Relaxed structures from a DFT study of an adlayer of CH3O on Al/Ir-terminated IrAl(110)

They can include metastable forms and reference structures, such as a clean host or a free molecule. Learned potentials proposed many of the starting structures, and made any amorphous part.

A slab (Al32C6H18Ir32O6), relaxed in rev-vdW-DF2 with the first 32 atoms held:
94
Lattice="10.4141 0 0 -3.4714 9.8185 0 0 0 25" pbc="T T F"
Ir 0.868 1.227 6
Al 3.471 1.227 6
Ir 6.075 1.227 6
Al 8.678 1.227 6
Al 0 3.682 6
Ir 2.603 3.682 6
Al 5.207 3.682 6
Ir 7.81 3.682 6
Ir -0.868 6.136 6
Al 1.736 6.136 6
Ir 4.339 6.136 6
Al 6.943 6.136 6
Al -1.736 8.591 6
Ir 0.868 8.591 6
Al 3.471 8.591 6
Ir 6.075 8.591 6
Al 0 0 8.126
Ir 2.603 0 8.126
Al 5.207 0 8.126
Ir 7.81 0 8.126
Ir -0.868 2.455 8.126
Al 1.736 2.455 8.126
Ir 4.339 2.455 8.126
Al 6.943 2.455 8.126
Al -1.736 4.909 8.126
Ir 0.868 4.909 8.126
Al 3.471 4.909 8.126
Ir 6.075 4.909 8.126
Ir -2.603 7.364 8.126
Al 0 7.364 8.126
Ir 2.603 7.364 8.126
Al 5.207 7.364 8.126
Ir 0.866 1.218 10.244
Al 3.465 1.225 10.225
Ir 6.031 1.248 10.248
Al 8.666 1.226 10.188
Al -0.005 3.691 10.231
Ir 2.586 3.69 10.214
Al 5.205 3.688 10.249
Ir 7.788 3.688 10.245
Ir -0.855 6.118 10.212
Ir 4.333 6.147 10.214
Al 6.949 6.123 10.245
Al -1.724 8.583 10.221
Ir 0.915 8.577 10.208
Al 3.481 8.596 10.225
Al 1.743 6.126 10.284
Ir 6.11 8.58 10.259
Ir 7.79 0.056 12.164
Ir 4.195 2.532 12.241
Ir 9.418 2.51 12.162
Ir -2.452 7.23 12.235
Ir -0.794 9.771 12.19
Ir 0.904 4.805 12.303
Ir 5.948 5.008 12.255
Ir 2.735 7.355 12.288
Al 0.053 7.353 12.35
Al 1.692 2.378 12.531
Al 3.428 4.931 12.511
Al 5.267 7.43 12.515
Al -3.442 9.815 12.544
Al 5.224 0.018 12.734
Al 6.908 2.458 12.676
Al 8.682 4.879 12.885
O 0.388 1.512 13.774
O 6.568 8.338 13.777
O 5.463 1.611 13.884
O 7.209 4.014 13.906
O 1.831 8.467 14.029
O -0.397 4.93 14.186
H -0.246 6.892 14.937
C 0.061 1.799 15.149
H 3.528 9.024 15.122
C 4.882 1.729 15.201
C -0.067 5.836 15.226
C 6.838 8.174 15.178
C 2.603 8.426 15.228
H 4.032 1.031 15.274
H 0.051 2.889 15.286
C 6.98 4.247 15.307
H 9.476 1.392 15.37
H 4.512 2.751 15.353
H 6.722 7.114 15.442
H 2.885 7.385 15.45
H -2.545 8.495 15.391
H 5.908 4.384 15.497
H 0.998 5.725 15.486
H 7.52 5.153 15.615
H 0.814 1.331 15.805
H 6.123 8.777 15.762
H 7.363 3.389 15.884
H 5.643 1.479 15.957
H -0.68 5.615 16.12
H 1.999 8.822 16.064

A slab (Al32C6H18Ir32O6), relaxed in rev-vdW-DF2 with the first 32 atoms held:
94
Lattice="10.4141 0 0 -3.4714 9.8185 0 0 0 25" pbc="T T F"
Ir 0.868 1.227 6
Al 3.471 1.227 6
Ir 6.075 1.227 6
Al 8.678 1.227 6
Al 0 3.682 6
Ir 2.603 3.682 6
Al 5.207 3.682 6
Ir 7.81 3.682 6
Ir -0.868 6.136 6
Al 1.736 6.136 6
Ir 4.339 6.136 6
Al 6.943 6.136 6
Al -1.736 8.591 6
Ir 0.868 8.591 6
Al 3.471 8.591 6
Ir 6.075 8.591 6
Al 0 0 8.126
Ir 2.603 0 8.126
Al 5.207 0 8.126
Ir 7.81 0 8.126
Ir -0.868 2.455 8.126
Al 1.736 2.455 8.126
Ir 4.339 2.455 8.126
Al 6.943 2.455 8.126
Al -1.736 4.909 8.126
Ir 0.868 4.909 8.126
Al 3.471 4.909 8.126
Ir 6.075 4.909 8.126
Ir -2.603 7.364 8.126
Al 0 7.364 8.126
Ir 2.603 7.364 8.126
Al 5.207 7.364 8.126
Ir 0.839 1.245 10.224
Al 3.451 1.234 10.235
Ir 6.046 1.243 10.236
Al 8.681 1.219 10.228
Al 5.202 3.695 10.215
Ir 7.828 3.665 10.196
Ir -0.883 6.15 10.208
Al 1.72 6.141 10.232
Ir 4.33 6.138 10.243
Al 6.931 6.129 10.232
Al -1.743 8.609 10.244
Al 3.47 8.588 10.196
Ir 6.097 8.573 10.245
Al -0.013 3.686 10.266
Ir 2.581 3.708 10.25
Ir 0.857 8.614 10.252
Ir 2.402 0.134 12.238
Ir 4.233 2.558 12.2
Ir 6.065 4.895 12.218
Ir -2.516 7.3 12.241
Ir 2.511 7.445 12.193
Ir 4.324 9.779 12.162
Ir 9.412 2.485 12.288
Ir 0.704 5.045 12.258
Al 6.889 2.455 12.48
Al 1.689 2.552 12.495
Al 8.603 4.882 12.514
Al -0.019 7.475 12.54
Al 5.187 0.035 12.611
Al 5.198 7.358 12.605
Al 3.456 4.939 12.667
Al 6.865 9.815 12.822
O 5.621 1.628 13.787
O 1.983 4.065 13.826
O 3.834 6.527 13.839
O 0.348 9.05 13.818
O 6.495 8.141 13.896
O -0.213 1.347 14.13
H 8.393 0.715 14.986
C 5.415 2.072 15.142
C 9.297 1.304 15.236
H 5.699 3.135 15.208
C 1.557 4.067 15.202
C 3.485 6.941 15.173
C 6.815 7.746 15.243
C 0.086 9.093 15.229
H 0.72 3.364 15.315
H 6.816 6.647 15.305
H 2.405 6.817 15.328
H 3.739 8.007 15.291
H 4.356 1.966 15.412
H 2.954 0.16 15.476
H 8.98 2.325 15.502
H 1.226 5.073 15.494
H -2.605 8.13 15.508
H -0.467 8.186 15.52
H 6.043 1.469 15.82
H 2.401 3.749 15.837
H 1.04 9.122 15.781
H 4.046 6.331 15.902
H 6.065 8.166 15.933
H 9.808 0.845 16.103

A slab (Al32C6H18Ir32O6), relaxed in rev-vdW-DF2 with the first 32 atoms held:
94
Lattice="10.4141 0 0 -3.4714 9.8185 0 0 0 25" pbc="T T F"
Ir 0.868 1.227 6
Al 3.471 1.227 6
Ir 6.075 1.227 6
Al 8.678 1.227 6
Al 0 3.682 6
Ir 2.603 3.682 6
Al 5.207 3.682 6
Ir 7.81 3.682 6
Ir -0.868 6.136 6
Al 1.736 6.136 6
Ir 4.339 6.136 6
Al 6.943 6.136 6
Al -1.736 8.591 6
Ir 0.868 8.591 6
Al 3.471 8.591 6
Ir 6.075 8.591 6
Al 0 0 8.126
Ir 2.603 0 8.126
Al 5.207 0 8.126
Ir 7.81 0 8.126
Ir -0.868 2.455 8.126
Al 1.736 2.455 8.126
Ir 4.339 2.455 8.126
Al 6.943 2.455 8.126
Al -1.736 4.909 8.126
Ir 0.868 4.909 8.126
Al 3.471 4.909 8.126
Ir 6.075 4.909 8.126
Ir -2.603 7.364 8.126
Al 0 7.364 8.126
Ir 2.603 7.364 8.126
Al 5.207 7.364 8.126
Ir 0.892 1.228 10.235
Al 3.49 1.218 10.23
Ir 6.101 1.211 10.229
Al 8.678 1.239 10.226
Al -0.004 3.698 10.197
Al 5.215 3.667 10.241
Ir 7.781 3.707 10.243
Al 1.735 6.124 10.218
Ir 4.34 6.124 10.205
Al 6.941 6.139 10.246
Ir -0.9 6.159 10.246
Al -1.733 8.593 10.221
Ir 0.889 8.571 10.244
Ir 6.068 8.6 10.207
Ir 2.628 3.648 10.252
Al 3.479 8.59 10.261
Ir 4.52 2.327 12.229
Ir -0.874 2.507 12.169
Ir 0.846 4.918 12.185
Ir 5.962 4.974 12.242
Ir 2.727 7.238 12.247
Ir 7.71 7.465 12.237
Ir -0.754 9.722 12.194
Ir 4.465 9.785 12.274
Al 0.05 0.07 12.489
Al 3.441 4.819 12.505
Al 5.218 7.378 12.506
Al 1.702 2.489 12.597
Al 0.035 7.322 12.639
Al 1.779 9.736 12.56
Al -1.684 4.896 12.685
Al 7.011 2.449 12.777
O 1.324 0.924 13.778
O 3.078 3.31 13.776
O 7.308 4.097 13.88
O -1.341 6.545 13.853
O 1.467 8.2 13.86
O 7.048 1.052 14.077
H 8.777 1.615 15.117
C 1.384 0.666 15.19
C 7.868 1 15.249
C 3.297 3.365 15.194
C -1.482 6.869 15.248
C 1.907 7.967 15.209
C 6.922 4.24 15.26
H 2.971 8.228 15.299
H 3.987 4.193 15.419
H 6.494 5.239 15.426
H -1.026 7.85 15.437
H -2.62 9.546 15.406
H 4.706 9.78 15.445
H 2.432 0.572 15.51
H 3.738 2.42 15.543
H 6.165 3.48 15.498
H 1.773 6.902 15.456
H 7.869 6.909 15.52
H 0.898 1.492 15.732
H 2.336 3.549 15.703
H -0.965 6.101 15.849
H 7.806 4.091 15.901
H 1.311 8.595 15.895
H 7.29 1.374 16.114

A slab (Al32C7H21Ir32O7), relaxed in rev-vdW-DF2 with the first 32 atoms held:
99
Lattice="10.4141 0 0 -3.4714 9.8185 0 0 0 25" pbc="T T F"
Ir 0.868 1.227 6
Al 3.471 1.227 6
Ir 6.075 1.227 6
Al 8.678 1.227 6
Al 0 3.682 6
Ir 2.603 3.682 6
Al 5.207 3.682 6
Ir 7.81 3.682 6
Ir -0.868 6.136 6
Al 1.736 6.136 6
Ir 4.339 6.136 6
Al 6.943 6.136 6
Al -1.736 8.591 6
Ir 0.868 8.591 6
Al 3.471 8.591 6
Ir 6.075 8.591 6
Al 0 0 8.126
Ir 2.603 0 8.126
Al 5.207 0 8.126
Ir 7.81 0 8.126
Ir -0.868 2.455 8.126
Al 1.736 2.455 8.126
Ir 4.339 2.455 8.126
Al 6.943 2.455 8.126
Al -1.736 4.909 8.126
Ir 0.868 4.909 8.126
Al 3.471 4.909 8.126
Ir 6.075 4.909 8.126
Ir -2.603 7.364 8.126
Al 0 7.364 8.126
Ir 2.603 7.364 8.126
Al 5.207 7.364 8.126
Ir 0.9 1.207 10.245
Al 3.494 1.215 10.224
Ir 6.106 1.206 10.23
Al 8.674 1.228 10.218
Al 0.011 3.694 10.197
Ir 2.616 3.665 10.239
Al 5.219 3.661 10.246
Ir 7.785 3.698 10.238
Ir -0.87 6.128 10.21
Al 1.73 6.15 10.241
Ir 4.353 6.122 10.205
Al 6.957 6.144 10.233
Ir 0.89 8.572 10.229
Ir 6.063 8.605 10.194
Al -1.714 8.561 10.252
Al 3.48 8.582 10.281
Ir 9.519 2.523 12.136
Ir 4.528 2.301 12.221
Ir 0.977 4.838 12.185
Ir 6.004 4.972 12.239
Ir -0.761 9.727 12.222
Ir 2.743 7.207 12.257
Ir -2.592 7.367 12.253
Ir 4.479 9.801 12.285
Al 1.759 2.43 12.541
Al 3.519 4.794 12.517
Al 5.258 7.389 12.477
Al 1.736 9.634 12.524
Al -3.414 9.817 12.464
Al -1.672 5 12.651
Al 7.007 2.48 12.784
O 1.146 1.034 13.758
O 3.118 3.248 13.775
Al -0.455 7.668 13.755
O 7.441 4.125 13.884
O -0.239 5.702 13.896
O 1.493 8.126 13.905
O 7.087 1.116 14.079
H 3.183 8.508 15.047
H 8.805 1.796 15.069
H -0.075 4.004 15.08
C 0.188 5.073 15.128
C 1.118 0.905 15.197
C 7.915 1.163 15.243
C 3.488 3.132 15.161
H 1.279 5.168 15.221
C 2.159 8.144 15.196
C 7.13 4.458 15.252
H 6.896 5.529 15.32
H 3.853 2.115 15.366
H 4.286 3.858 15.372
H 8.257 0.15 15.504
H 0.357 0.162 15.47
O -0.75 7.992 15.469
H 2.095 0.562 15.56
H 0.85 1.876 15.64
H 6.268 3.864 15.582
H 2.189 7.126 15.608
H 7.605 7.674 15.681
H 2.619 3.357 15.798
H 7.996 4.219 15.889
H 1.596 8.799 15.877
H -0.303 5.562 15.98
H 7.332 1.574 16.087
C -1.866 7.723 16.266
H -1.768 6.758 16.806
H -1.988 8.504 17.042

A slab (Al32C7H21Ir32O7), relaxed in rev-vdW-DF2 with the first 32 atoms held:
99
Lattice="10.4141 0 0 -3.4714 9.8185 0 0 0 25" pbc="T T F"
Ir 0.868 1.227 6
Al 3.471 1.227 6
Ir 6.075 1.227 6
Al 8.678 1.227 6
Al 0 3.682 6
Ir 2.603 3.682 6
Al 5.207 3.682 6
Ir 7.81 3.682 6
Ir -0.868 6.136 6
Al 1.736 6.136 6
Ir 4.339 6.136 6
Al 6.943 6.136 6
Al -1.736 8.591 6
Ir 0.868 8.591 6
Al 3.471 8.591 6
Ir 6.075 8.591 6
Al 0 0 8.126
Ir 2.603 0 8.126
Al 5.207 0 8.126
Ir 7.81 0 8.126
Ir -0.868 2.455 8.126
Al 1.736 2.455 8.126
Ir 4.339 2.455 8.126
Al 6.943 2.455 8.126
Al -1.736 4.909 8.126
Ir 0.868 4.909 8.126
Al 3.471 4.909 8.126
Ir 6.075 4.909 8.126
Ir -2.603 7.364 8.126
Al 0 7.364 8.126
Ir 2.603 7.364 8.126
Al 5.207 7.364 8.126
Ir 0.9 1.207 10.244
Al 3.494 1.215 10.225
Ir 6.107 1.205 10.23
Al 8.674 1.227 10.218
Al 0.012 3.694 10.197
Ir 2.617 3.665 10.239
Al 5.22 3.661 10.246
Ir 7.786 3.697 10.238
Ir -0.869 6.127 10.21
Al 1.73 6.15 10.241
Ir 4.353 6.121 10.205
Al 6.957 6.144 10.234
Ir 0.891 8.571 10.229
Ir 6.063 8.605 10.194
Al -1.714 8.561 10.253
Al 3.481 8.582 10.281
Ir 9.52 2.522 12.136
Ir 4.529 2.3 12.221
Ir 0.978 4.839 12.185
Ir 6.005 4.972 12.239
Ir -0.76 9.727 12.223
Ir 2.744 7.207 12.256
Ir -2.591 7.367 12.253
Ir 4.479 9.802 12.285
Al 1.761 2.431 12.54
Al 3.52 4.794 12.517
Al 5.259 7.389 12.477
Al 1.737 9.633 12.524
Al -3.414 9.816 12.464
Al -1.671 4.999 12.65
Al 7.008 2.48 12.786
O 1.152 1.033 13.756
O 3.121 3.248 13.775
Al -0.454 7.668 13.755
O 7.443 4.126 13.884
O -0.237 5.701 13.897
O 1.495 8.125 13.905
O 7.093 1.118 14.083
H 3.182 8.518 15.048
H 8.816 1.8 15.062
H -0.078 4.003 15.082
C 0.187 5.071 15.129
C 1.132 0.901 15.195
C 7.927 1.168 15.242
C 3.495 3.136 15.159
H 1.278 5.164 15.224
C 2.164 8.139 15.194
C 7.132 4.46 15.252
H 6.895 5.531 15.32
H 3.861 2.119 15.366
H 4.292 3.863 15.368
H 0.375 0.155 15.47
H 8.27 0.154 15.503
O -0.747 7.989 15.469
H 2.111 0.561 15.552
H 0.863 1.872 15.64
H 6.271 3.865 15.584
H 2.209 7.117 15.596
H 7.608 7.673 15.688
H 2.627 3.361 15.799
H 7.998 4.224 15.89
H 1.593 8.778 15.883
H -0.303 5.561 15.981
H 7.349 1.58 16.088
C -1.861 7.72 16.269
H -1.761 6.755 16.809
H -1.98 8.502 17.045

A slab (Al32C7H21Ir32O7), relaxed in rev-vdW-DF2 with the first 32 atoms held:
99
Lattice="10.4141 0 0 -3.4714 9.8185 0 0 0 25" pbc="T T F"
Ir 0.868 1.227 6
Al 3.471 1.227 6
Ir 6.075 1.227 6
Al 8.678 1.227 6
Al 0 3.682 6
Ir 2.603 3.682 6
Al 5.207 3.682 6
Ir 7.81 3.682 6
Ir -0.868 6.136 6
Al 1.736 6.136 6
Ir 4.339 6.136 6
Al 6.943 6.136 6
Al -1.736 8.591 6
Ir 0.868 8.591 6
Al 3.471 8.591 6
Ir 6.075 8.591 6
Al 0 0 8.126
Ir 2.603 0 8.126
Al 5.207 0 8.126
Ir 7.81 0 8.126
Ir -0.868 2.455 8.126
Al 1.736 2.455 8.126
Ir 4.339 2.455 8.126
Al 6.943 2.455 8.126
Al -1.736 4.909 8.126
Ir 0.868 4.909 8.126
Al 3.471 4.909 8.126
Ir 6.075 4.909 8.126
Ir -2.603 7.364 8.126
Al 0 7.364 8.126
Ir 2.603 7.364 8.126
Al 5.207 7.364 8.126
Al 3.471 1.22 10.19
Al 8.677 1.238 10.244
Al -0.019 3.688 10.232
Ir 2.573 3.692 10.231
Al 5.21 3.676 10.221
Ir 7.786 3.696 10.222
Al 1.734 6.146 10.209
Ir 4.356 6.121 10.192
Al -1.76 8.595 10.234
Al 3.48 8.57 10.23
Ir 6.065 8.605 10.197
Ir 6.105 1.203 10.251
Ir 0.86 1.253 10.25
Ir -0.895 6.164 10.257
Al 6.914 6.155 10.265
Ir 0.861 8.59 10.252
Ir 4.323 2.412 12.147
Ir 2.512 0.081 12.185
Ir 9.359 2.586 12.232
Ir 0.777 5.008 12.197
Ir 2.635 7.322 12.202
Ir 4.455 9.71 12.227
Ir 5.941 4.954 12.258
Ir 7.601 7.503 12.255
Al -0.012 0.11 12.544
Al 3.436 4.895 12.461
Al 8.618 4.996 12.483
Al 1.728 2.489 12.618
Al -0.047 7.379 12.605
Al 1.743 9.807 12.558
Al 6.877 2.446 12.798
Al 5.119 7.307 13.103
O 0.356 1.722 13.814
O 2.185 4.097 13.776
O -1.471 6.464 13.788
O 0.405 8.921 13.787
O 6.468 0.777 13.853
O 6.749 3.799 14.096
O 4.92 7.163 14.873
H 4.975 3.154 15.01
C 2.08 4.562 15.14
C 0.045 9.3 15.131
C 6.744 0.396 15.216
C 0.068 1.859 15.214
C 5.857 3.79 15.218
H 2.485 5.586 15.195
C -1.751 6.362 15.197
H 3.761 0.545 15.275
H 7.81 5.687 15.344
H 3.245 9.117 15.291
H -1.036 9.167 15.27
H -0.396 2.836 15.41
H 5.506 4.813 15.422
H 7.744 0.754 15.494
H 9.786 1.063 15.517
H 1.028 4.56 15.453
H -1.995 7.349 15.606
H 6.348 8.508 15.606
H -0.86 5.956 15.707
H 1.002 1.759 15.792
H 2.669 3.895 15.792
H 0.605 8.677 15.849
H 5.995 0.852 15.882
C 5.588 7.768 15.939
H 6.393 3.393 16.1
H 6.113 7.014 16.561
H 4.882 8.297 16.609

A slab (Al32C7H21Ir32O7), relaxed in rev-vdW-DF2 with the first 32 atoms held:
99
Lattice="10.4141 0 0 -3.4714 9.8185 0 0 0 25" pbc="T T F"
Ir 0.868 1.227 6
Al 3.471 1.227 6
Ir 6.075 1.227 6
Al 8.678 1.227 6
Al 0 3.682 6
Ir 2.603 3.682 6
Al 5.207 3.682 6
Ir 7.81 3.682 6
Ir -0.868 6.136 6
Al 1.736 6.136 6
Ir 4.339 6.136 6
Al 6.943 6.136 6
Al -1.736 8.591 6
Ir 0.868 8.591 6
Al 3.471 8.591 6
Ir 6.075 8.591 6
Al 0 0 8.126
Ir 2.603 0 8.126
Al 5.207 0 8.126
Ir 7.81 0 8.126
Ir -0.868 2.455 8.126
Al 1.736 2.455 8.126
Ir 4.339 2.455 8.126
Al 6.943 2.455 8.126
Al -1.736 4.909 8.126
Ir 0.868 4.909 8.126
Al 3.471 4.909 8.126
Ir 6.075 4.909 8.126
Ir -2.603 7.364 8.126
Al 0 7.364 8.126
Ir 2.603 7.364 8.126
Al 5.207 7.364 8.126
Ir 0.843 1.244 10.239
Al 3.453 1.232 10.225
Ir 6.042 1.24 10.232
Al 8.675 1.226 10.217
Al 5.205 3.694 10.225
Ir 7.814 3.67 10.186
Ir -0.874 6.147 10.194
Al 1.724 6.135 10.225
Ir 4.344 6.133 10.247
Al 6.951 6.11 10.239
Al -1.732 8.599 10.228
Ir 0.875 8.606 10.243
Al 3.481 8.59 10.193
Al -0.021 3.701 10.25
Ir 2.581 3.699 10.258
Ir 6.101 8.571 10.254
Ir 2.449 0.108 12.211
Ir 4.223 2.536 12.201
Ir 9.38 2.552 12.226
Ir 6.109 4.871 12.233
Ir 0.691 5.037 12.233
Ir -2.492 7.275 12.215
Ir 2.538 7.439 12.176
Ir 4.312 9.81 12.159
Al 6.879 2.449 12.512
Al -0.005 7.443 12.52
Al 5.189 0.011 12.625
Al 1.638 2.503 12.613
Al 3.436 4.921 12.609
Al 5.238 7.357 12.567
Al 10.354 0.024 12.678
Al 8.631 4.921 13.119
O 5.548 1.572 13.797
O 2.018 4.014 13.832
O 3.899 6.52 13.799
O 6.467 8.282 13.842
O 0.354 8.945 13.813
O 0.101 1.521 13.92
O -1.655 4.95 14.907
C 5.216 1.943 15.148
C 3.552 6.986 15.121
H 8.89 1.132 15.168
C -0.552 1.656 15.198
H 3.738 8.071 15.172
C 6.774 8.051 15.231
C 0.059 8.864 15.221
H 4.16 1.715 15.346
H 5.379 3.024 15.266
C 1.776 4.049 15.258
H 2.486 6.799 15.308
H -0.724 2.719 15.408
H 6.738 4.78 15.426
H 6.809 6.971 15.421
H -0.473 7.92 15.424
H 0.809 4.533 15.461
H -2.662 8.491 15.464
H -0.572 9.713 15.524
H 1.763 3.018 15.643
H 5.864 1.386 15.846
H 2.592 4.595 15.751
C 7.762 4.615 15.83
H 1 8.88 15.794
H 4.171 6.459 15.867
H 6.001 8.523 15.859
H 0.087 1.209 15.981
H 7.812 3.547 16.135
H 7.866 5.221 16.752

A slab (Al32C8H24Ir32O8), relaxed in rev-vdW-DF2 with the first 32 atoms held:
104
Lattice="10.4141 0 0 -3.4714 9.8185 0 0 0 25" pbc="T T F"
Ir 0.868 1.227 6
Al 3.471 1.227 6
Ir 6.075 1.227 6
Al 8.678 1.227 6
Al 0 3.682 6
Ir 2.603 3.682 6
Al 5.207 3.682 6
Ir 7.81 3.682 6
Ir -0.868 6.136 6
Al 1.736 6.136 6
Ir 4.339 6.136 6
Al 6.943 6.136 6
Al -1.736 8.591 6
Ir 0.868 8.591 6
Al 3.471 8.591 6
Ir 6.075 8.591 6
Al 0 0 8.126
Ir 2.603 0 8.126
Al 5.207 0 8.126
Ir 7.81 0 8.126
Ir -0.868 2.455 8.126
Al 1.736 2.455 8.126
Ir 4.339 2.455 8.126
Al 6.943 2.455 8.126
Al -1.736 4.909 8.126
Ir 0.868 4.909 8.126
Al 3.471 4.909 8.126
Ir 6.075 4.909 8.126
Ir -2.603 7.364 8.126
Al 0 7.364 8.126
Ir 2.603 7.364 8.126
Al 5.207 7.364 8.126
Al 3.486 1.211 10.226
Ir 6.08 1.222 10.204
Al 8.666 1.236 10.201
Al 0.013 3.692 10.199
Ir 2.62 3.662 10.229
Al 5.22 3.667 10.239
Ir 7.792 3.696 10.25
Ir -0.866 6.132 10.218
Al 1.728 6.142 10.242
Ir 4.353 6.123 10.199
Al 6.956 6.142 10.217
Al -1.71 8.568 10.248
Ir 0.894 8.569 10.23
Ir 6.073 8.609 10.248
Ir 0.904 1.198 10.254
Al 3.478 8.584 10.256
Ir -0.869 2.475 12.138
Ir 7.866 0.031 12.23
Ir 4.522 2.314 12.215
Ir 1.007 4.811 12.189
Ir 6.021 4.983 12.226
Ir 2.776 7.208 12.247
Ir -2.475 7.277 12.228
Ir -0.749 9.702 12.232
Al 1.775 2.413 12.546
Al 3.53 4.786 12.521
Al 5.266 7.405 12.481
Al 1.745 9.652 12.511
Al -1.605 4.953 12.625
Al -3.45 9.806 12.565
Al 7.006 2.504 12.799
Al -0.348 7.633 13.734
O 1.238 0.971 13.783
O 3.191 3.279 13.817
O 6.453 8.232 13.813
O 7.566 4.105 13.898
O -0.147 5.681 13.91
O 1.569 8.132 13.911
O 7.025 1.175 14.119
H 3.336 8.324 14.972
H 8.825 1.661 15.082
H 0.053 3.984 15.085
C 0.265 5.064 15.148
C 1.376 0.928 15.217
C 3.678 3.263 15.169
C 6.421 7.815 15.195
C 2.27 8.161 15.174
C 7.85 1.175 15.278
H 4.411 4.075 15.289
C 7.432 4.45 15.289
H 1.349 5.201 15.284
H 5.844 6.88 15.269
H 4.173 2.303 15.383
H 7.672 5.513 15.422
O -0.872 7.853 15.404
H 2.44 0.927 15.48
H 7.449 7.658 15.547
H 0.92 0.014 15.606
H 8.037 0.142 15.605
H 0.879 1.813 15.649
H 6.403 4.254 15.624
H 2.141 7.202 15.697
H 5.924 8.589 15.801
H 1.88 8.982 15.794
H 2.843 3.423 15.87
H 8.128 3.844 15.886
H -0.286 5.521 15.982
H 7.334 1.705 16.099
C -0.574 8.2 16.714
H -0.093 9.196 16.804
H 0.106 7.47 17.204
H -1.499 8.237 17.328

A slab (Al32C8H24Ir32O8), relaxed in rev-vdW-DF2 with the first 32 atoms held:
104
Lattice="10.4141 0 0 -3.4714 9.8185 0 0 0 25" pbc="T T F"
Ir 0.868 1.227 6
Al 3.471 1.227 6
Ir 6.075 1.227 6
Al 8.678 1.227 6
Al 0 3.682 6
Ir 2.603 3.682 6
Al 5.207 3.682 6
Ir 7.81 3.682 6
Ir -0.868 6.136 6
Al 1.736 6.136 6
Ir 4.339 6.136 6
Al 6.943 6.136 6
Al -1.736 8.591 6
Ir 0.868 8.591 6
Al 3.471 8.591 6
Ir 6.075 8.591 6
Al 0 0 8.126
Ir 2.603 0 8.126
Al 5.207 0 8.126
Ir 7.81 0 8.126
Ir -0.868 2.455 8.126
Al 1.736 2.455 8.126
Ir 4.339 2.455 8.126
Al 6.943 2.455 8.126
Al -1.736 4.909 8.126
Ir 0.868 4.909 8.126
Al 3.471 4.909 8.126
Ir 6.075 4.909 8.126
Ir -2.603 7.364 8.126
Al 0 7.364 8.126
Ir 2.603 7.364 8.126
Al 5.207 7.364 8.126
Al 3.486 1.211 10.226
Ir 6.08 1.222 10.204
Al 8.666 1.236 10.2
Al 0.013 3.693 10.199
Ir 2.621 3.662 10.229
Al 5.22 3.668 10.239
Ir -0.866 6.133 10.218
Al 1.728 6.143 10.242
Ir 4.353 6.123 10.199
Al 6.956 6.142 10.218
Al -1.711 8.569 10.248
Ir 0.894 8.569 10.23
Ir 6.072 8.609 10.247
Ir 0.904 1.198 10.253
Ir 7.792 3.696 10.25
Al 3.478 8.584 10.255
Ir -0.867 2.475 12.138
Ir 7.868 0.032 12.229
Ir 4.521 2.314 12.215
Ir 1.008 4.812 12.19
Ir 6.022 4.982 12.226
Ir 2.776 7.209 12.247
Ir -2.477 7.277 12.229
Ir -0.75 9.703 12.232
Al 1.776 2.413 12.547
Al 3.531 4.786 12.522
Al 5.266 7.404 12.481
Al 1.744 9.652 12.511
Al -1.602 4.955 12.627
Al -3.451 9.806 12.564
Al 7.006 2.505 12.795
Al -0.346 7.635 13.733
O 1.232 0.97 13.783
O 3.19 3.274 13.819
O 6.45 8.23 13.814
O 7.574 4.104 13.899
O -0.14 5.685 13.912
O 1.572 8.137 13.91
O 7.026 1.177 14.115
H 3.337 8.343 14.973
H 8.825 1.682 15.069
H 0.073 3.992 15.091
C 0.279 5.073 15.149
C 1.36 0.93 15.219
C 3.681 3.246 15.169
C 6.42 7.809 15.195
C 2.273 8.17 15.174
C 7.858 1.181 15.269
H 4.431 4.044 15.289
C 7.447 4.446 15.291
H 1.362 5.218 15.282
H 5.85 6.869 15.268
H 4.159 2.276 15.379
H 7.675 5.511 15.424
O -0.869 7.857 15.402
H 2.421 0.919 15.491
H 7.45 7.659 15.547
H 0.889 0.022 15.607
H 8.063 0.15 15.589
H 0.868 1.821 15.644
H 6.424 4.239 15.635
H 2.151 7.21 15.696
H 5.917 8.578 15.802
H 1.875 8.988 15.794
H 2.85 3.42 15.872
H 8.155 3.847 15.883
H -0.274 5.529 15.984
H 7.34 1.7 16.097
C -0.574 8.199 16.714
H -0.104 9.199 16.808
H 0.113 7.474 17.2
H -1.5 8.223 17.327
